Relaxed structures from a DFT study of interstitial H next to interstitial H in TiO2 (P42/mnm)

They can include metastable forms, forms that only their symmetry keeps from distorting, and reference structures, such as a clean host or a free molecule. Many lattices were held, and may come from another functional. Learned potentials proposed many of the starting structures, and made any amorphous part.

A supercell with the defect (2 H, 96 O and 48 Ti atoms, net moment 2 μB), relaxed in HSE06:
146
Lattice="0 9.1924 8.8595 9.1924 0 -8.8595 0 9.1924 -8.8595" pbc="T T T"
O 7.771 7.78 -14.769
Ti 6.916 6.993 -13.285
O 8.302 10.088 -13.294
Ti 6.921 11.417 -13.259
Ti 9.124 4.673 -11.913
Ti 4.549 9.114 -11.853
O 7.799 7.782 -11.819
O 6.017 10.596 -11.824
O 7.79 12.385 -11.821
O 5.514 8.282 -10.351
O 3.776 10.104 -10.351
O 8.307 5.478 -10.33
Ti 6.89 6.853 -10.316
O 8.306 10.077 -10.348
Ti 6.867 11.527 -10.345
O 5.504 12.895 -10.332
O 8.28 14.675 -10.342
O 7.766 3.206 -8.864
O 6.004 5.998 -8.863
O 7.786 7.782 -8.87
O 3.172 7.913 -8.93
Ti 4.722 9.162 -8.86
Ti 9.147 9.164 -8.86
O 6.02 10.588 -8.866
O 7.791 12.378 -8.859
Ti 9.189 13.787 -8.868
O 5.997 15.181 -8.855
Ti 9.176 4.725 -8.783
H 2.123 9.629 -8.76
O 1.533 10.407 -8.826
O 8.296 0.914 -7.385
Ti 6.92 2.387 -7.408
O 5.5 3.718 -7.396
O 3.716 5.516 -7.401
O 8.294 5.498 -7.37
Ti 2.286 6.914 -7.386
Ti 6.836 6.88 -7.353
O 0.854 8.292 -7.38
O 5.494 8.289 -7.379
O 3.74 10.104 -7.389
O 8.289 10.071 -7.392
Ti 6.924 11.496 -7.365
O 5.495 12.888 -7.379
O 8.298 14.683 -7.387
Ti 2.318 11.653 -7.315
Ti 6.868 16.064 -7.338
O 3.223 3.23 -5.987
O 5.995 1.405 -5.91
O 7.792 3.203 -5.916
Ti 4.613 4.555 -5.888
O 6.007 6.015 -5.909
O 7.784 7.791 -5.913
Ti 0.117 9.239 -5.92
Ti 4.543 9.288 -5.928
O 1.423 10.599 -5.913
O 6.014 10.595 -5.896
O 3.205 12.4 -5.894
O 7.792 12.377 -5.907
Ti 4.682 13.764 -5.883
O 5.999 15.189 -5.907
Ti 9.162 4.597 -5.816
O 1.377 5.958 -5.836
O 3.227 7.834 -5.833
Ti 2.317 6.911 -4.509
O 3.719 0.887 -4.438
O 5.492 3.71 -4.436
O 3.717 5.495 -4.429
O 8.301 5.489 -4.433
Ti 6.9 7 -4.436
O 0.895 8.293 -4.434
O 5.506 8.308 -4.41
O 3.711 10.107 -4.415
O 8.317 10.094 -4.421
Ti 6.968 11.444 -4.411
O 0.891 12.885 -4.431
O 5.493 12.907 -4.425
O 3.707 14.691 -4.433
O 8.274 14.684 -4.434
Ti 2.274 16.033 -4.415
O 5.5 17.487 -4.44
Ti 2.318 11.503 -4.331
Ti 4.631 4.642 -2.976
O 6.009 6.006 -2.957
Ti 4.58 9.149 -2.956
O 1.41 10.587 -2.962
O 5.998 10.589 -2.951
O 3.186 12.399 -2.958
Ti 4.601 13.846 -2.96
O 1.395 15.182 -2.974
O 6.001 15.194 -2.952
O 3.193 16.997 -2.973
O 3.235 3.258 -2.916
O 1.395 5.945 -2.906
O 3.19 7.788 -2.938
O 7.778 7.789 -2.937
Ti 0.005 9.194 -2.93
O 7.778 12.39 -2.938
Ti 0.016 13.783 -2.92
Ti 2.533 2.292 -1.563
H 0.169 2.735 -1.455
O 3.726 5.511 -1.47
Ti 2.28 6.872 -1.513
Ti 6.891 6.864 -1.52
O 0.891 8.283 -1.485
O 5.485 8.286 -1.474
O 3.705 10.084 -1.474
O 8.335 10.145 -1.457
Ti 6.75 11.523 -1.477
O 0.878 12.88 -1.488
O 5.468 12.9 -1.483
O 3.706 14.712 -1.475
O 0.848 17.462 -1.467
O 0.801 3.481 -1.433
Ti 2.306 11.451 -1.4
Ti 2.262 16.12 -1.395
O 1.373 15.151 -0.066
O 3.179 3.206 -0.001
Ti 4.608 4.653 0.005
O 1.4 5.946 -0.027
O 3.184 7.787 0.005
O 7.751 7.781 -0.003
Ti 4.599 9.151 -0.01
Ti 8.981 9.16 0.009
O 1.404 10.587 -0.019
O 5.991 10.591 0.001
O 3.189 12.397 -0.021
Ti 4.511 13.82 0.021
O 0.891 3.677 1.462
O 3.707 5.489 1.472
Ti 2.374 6.918 1.518
O 0.878 8.271 1.463
O 5.489 8.291 1.472
O 3.706 10.086 1.471
Ti 2.303 11.467 1.537
O 0.892 12.893 1.469
O 3.188 7.784 2.939
Ti 0.042 9.168 2.934
Ti 4.625 9.276 2.931
O 1.373 10.553 2.879
Ti 0.045 13.783 2.906
O 1.406 5.988 2.951
O 0.896 8.297 4.43
Ti 2.278 11.501 4.411
O 0.858 12.888 4.439
Ti 0.102 9.23 5.928
O 1.433 10.551 5.991
